Relaxed structures: I4/mmm In(101) on I41md TaP(101)

4 cells of In(101) on 2 of TaP(101), with [11-1] along [010]; the film is strained by +3.1% and −0.2% in the plane and −2.3% along its normal. The learned potential PET-MAD placed the film on the substrate, for up to three pairs of terminations. DFT then relaxed up to 6 Å on each side of the interface, with the rest of the substrate held and the rest of the film rigid, and the same atoms of each slab alone.

The interface (20 In, 16 P and 16 Ta atoms), relaxed in r2SCAN+rVV10:
52
Lattice="3.3177 0 0 0 11.8246 0 0 0 38.4" pbc="T T F"
P 1.647 1.774 6.992
P 3.305 7.686 6.992
Ta 0.001 5.642 8.226
Ta 1.659 11.554 8.226
Ta 0 2.275 8.848
Ta 1.659 8.188 8.848
P 1.659 4.146 9.327
P 0 10.058 9.327
P 1.658 0.973 10.259
P 3.317 6.885 10.259
Ta 0.001 4.569 11.255
Ta 1.66 10.481 11.255
Ta 0.001 1.401 12.074
Ta 1.659 7.313 12.074
P 1.659 3.214 12.586
P 0 9.126 12.586
P 1.659 0.025 13.382
P 0 5.937 13.382
Ta 0 3.652 14.455
Ta 1.659 9.564 14.454
Ta 0 0.451 15.244
Ta 1.659 6.363 15.244
P 1.658 2.267 15.775
P 0.001 8.18 15.776
P 3.315 4.995 16.587
P 1.661 10.908 16.587
Ta 3.315 2.712 17.609
Ta 1.661 8.624 17.609
Ta 1.655 5.427 18.375
Ta 0.004 11.339 18.375
P 1.657 1.326 18.922
P 0.002 7.238 18.923
In 3.292 3.921 20.46
In 1.689 9.833 20.46
In 0.001 0.888 21.172
In 1.657 6.801 21.173
In 3.227 3.485 23.478
In 1.757 9.397 23.48
In 1.57 0.664 23.806
In 0.088 6.574 23.808
In 0.815 2.494 26.447
In 2.474 5.45 26.447
In 0.815 8.406 26.447
In 2.474 11.362 26.447
In 2.495 1.501 29.011
In 0.836 4.457 29.011
In 2.495 7.413 29.011
In 0.836 10.37 29.011
In 0.854 0.514 31.67
In 2.513 3.47 31.67
In 0.854 6.426 31.67
In 2.513 9.382 31.67

The strained slab of I4/mmm In(101) alone (20 In atoms), relaxed in r2SCAN+rVV10:
20
Lattice="3.3177 0 0 0 11.8246 0 0 0 24" pbc="T T F"
In 2.485 1.32 6.782
In 0.824 4.275 6.781
In 2.48 7.232 6.785
In 0.83 10.187 6.781
In 0.824 0.303 9.471
In 2.484 3.259 9.473
In 0.822 6.214 9.473
In 2.499 9.173 9.474
In 0.822 2.252 11.995
In 2.481 5.208 11.995
In 0.822 8.164 11.995
In 2.481 11.12 11.995
In 2.502 1.259 14.56
In 0.843 4.215 14.56
In 2.502 7.171 14.56
In 0.843 10.128 14.56
In 0.862 0.272 17.218
In 2.521 3.228 17.218
In 0.862 6.184 17.218
In 2.521 9.14 17.218

The interface (20 In, 16 P and 16 Ta atoms), relaxed in r2SCAN+rVV10:
52
Lattice="3.3177 0 0 0 11.8246 0 0 0 38.4" pbc="T T F"
Ta 3.314 5.848 7.316
Ta 1.656 11.761 7.316
Ta 0 2.245 7.992
Ta 1.659 8.157 7.992
P 1.659 4.185 8.268
P 0 10.097 8.268
P 1.659 1.037 9.386
P 0 6.95 9.386
Ta 0.001 4.605 10.268
Ta 1.659 10.517 10.268
Ta 0 1.441 11.175
Ta 1.659 7.354 11.175
P 1.658 3.282 11.63
P 3.317 9.194 11.63
P 1.659 0.025 12.437
P 0 5.937 12.437
Ta 0 3.654 13.498
Ta 1.659 9.566 13.498
Ta 3.316 0.469 14.3
Ta 1.66 6.383 14.3
P 1.659 2.288 14.832
P 3.317 8.201 14.835
P 0.003 5.012 15.611
P 1.655 10.923 15.612
Ta 0 2.747 16.7
Ta 1.658 8.659 16.706
Ta 1.665 5.493 17.456
Ta 3.31 11.408 17.455
P 1.653 1.391 18.038
P 0.005 7.301 18.042
P 0.002 4.098 18.785
P 1.653 10.015 18.791
In 1.806 2.029 20.64
In 1.667 5.157 20.696
In 3.141 7.932 20.65
In 3.299 11.093 20.676
In 2.645 4.532 23.543
In 0.98 1.574 23.611
In 0.897 7.482 23.59
In 2.581 10.44 23.56
In 2.602 0.412 26.209
In 0.943 3.368 26.209
In 2.602 6.324 26.209
In 0.943 9.281 26.209
In 2.623 2.376 28.774
In 0.964 5.332 28.774
In 2.623 8.288 28.774
In 0.964 11.244 28.774
In 0.982 1.389 31.432
In 2.641 4.345 31.432
In 0.982 7.301 31.432
In 2.641 10.257 31.432

The slab of I41md TaP(101) alone (16 P and 16 Ta atoms), relaxed in r2SCAN+rVV10:
32
Lattice="3.3177 0 0 0 11.8246 0 0 0 25.6" pbc="T T F"
Ta 3.314 5.848 7.063
Ta 1.656 11.761 7.063
Ta 0 2.245 7.739
Ta 1.659 8.157 7.739
P 1.659 4.185 8.015
P 0 10.097 8.015
P 1.659 1.037 9.133
P 0 6.95 9.133
Ta 0.001 4.605 10.015
Ta 1.659 10.517 10.015
Ta 0 1.441 10.921
Ta 1.659 7.354 10.921
P 1.658 3.282 11.377
P 3.317 9.194 11.377
P 1.659 0.025 12.184
P 0 5.937 12.184
Ta 0 3.654 13.245
Ta 1.659 9.566 13.245
Ta 0 0.468 14.047
Ta 1.659 6.38 14.047
P 1.659 2.289 14.577
P 0 8.201 14.577
P 0 5 15.384
P 1.659 10.912 15.384
Ta 0 2.71 16.505
Ta 1.659 8.623 16.505
Ta 1.659 5.45 17.257
Ta 0 11.363 17.257
P 1.659 1.361 17.801
P 0 7.273 17.802
P 0 4.035 18.52
P 1.659 9.947 18.52
